Relaxed crystal structures

Co2PdTe4 (Fd-3m), relaxed in r2SCAN:
{"group": "Fd-3m", "origin": 2, "cell": {"a": 10.754}, "sites": [["Co", "16c", 0, 0, 0], ["Pd", "8b", 0.375, 0.375, 0.375], ["Te", "32e", 0.2361, 0.2361, 0.2361]]}

ZrCo2H4 (Fd-3m), relaxed in r2SCAN:
{"group": "Fd-3m", "origin": 2, "cell": {"a": 7.52}, "sites": [["Co", "16c", 0, 0, 0], ["Zr", "8b", 0.375, 0.375, 0.375], ["H", "32e", 0.2211, 0.2211, 0.2211]]}

Co2SiP4 (Fd-3m), relaxed in r2SCAN:
{"group": "Fd-3m", "origin": 2, "cell": {"a": 9.438}, "sites": [["Co", "16c", 0, 0, 0], ["Si", "8b", 0.375, 0.375, 0.375], ["P", "32e", 0.2364, 0.2364, 0.2364]]}

CuCo2Te4 (Fd-3m), relaxed in r2SCAN:
{"group": "Fd-3m", "origin": 2, "cell": {"a": 10.707}, "sites": [["Co", "16c", 0, 0, 0], ["Cu", "8b", 0.375, 0.375, 0.375], ["Te", "32e", 0.2379, 0.2379, 0.2379]]}

ZnCo2Te4 (Fd-3m), relaxed in r2SCAN:
{"group": "Fd-3m", "origin": 2, "cell": {"a": 10.898}, "sites": [["Co", "16c", 0, 0, 0], ["Zn", "8b", 0.375, 0.375, 0.375], ["Te", "32e", 0.2351, 0.2351, 0.2351]]}

Mg2CoH4 (Fd-3m), relaxed in r2SCAN:
{"group": "Fd-3m", "origin": 2, "cell": {"a": 7.981}, "sites": [["Mg", "16c", 0, 0, 0], ["Co", "8b", 0.375, 0.375, 0.375], ["H", "32e", 0.254, 0.254, 0.254]]}

NiCo2Se4 (Fd-3m), relaxed in r2SCAN:
{"group": "Fd-3m", "origin": 2, "cell": {"a": 9.82}, "sites": [["Co", "16c", 0, 0, 0], ["Ni", "8b", 0.375, 0.375, 0.375], ["Se", "32e", 0.2411, 0.2411, 0.2411]]}

NiCo2Te4 (Fd-3m), relaxed in r2SCAN:
{"group": "Fd-3m", "origin": 2, "cell": {"a": 10.541}, "sites": [["Co", "16c", 0, 0, 0], ["Ni", "8b", 0.375, 0.375, 0.375], ["Te", "32e", 0.2412, 0.2412, 0.2412]]}

NiCo2Te4 (C2/m), relaxed in r2SCAN:
{"group": "I2/m", "cell": {"a": 6.653, "b": 3.886, "c": 10.897, "beta": 90.53}, "sites": [["Ni", "2a", 0, 0, 0], ["Co", "4i", 0.9896, 0, 0.2539], ["Te", "4i", 0.3355, 0, 0.3665], ["Te", "4i", 0.3367, 0, 0.8698]]}

Co3Te4 (Fd-3m), relaxed in r2SCAN:
{"group": "Fd-3m", "origin": 2, "cell": {"a": 10.701}, "sites": [["Co", "16c", 0, 0, 0], ["Co", "8b", 0.375, 0.375, 0.375], ["Te", "32e", 0.2386, 0.2386, 0.2386]]}

Co2RhTe4 (Fd-3m), relaxed in r2SCAN:
{"group": "Fd-3m", "origin": 2, "cell": {"a": 10.678}, "sites": [["Co", "16c", 0, 0, 0], ["Rh", "8b", 0.375, 0.375, 0.375], ["Te", "32e", 0.2381, 0.2381, 0.2381]]}
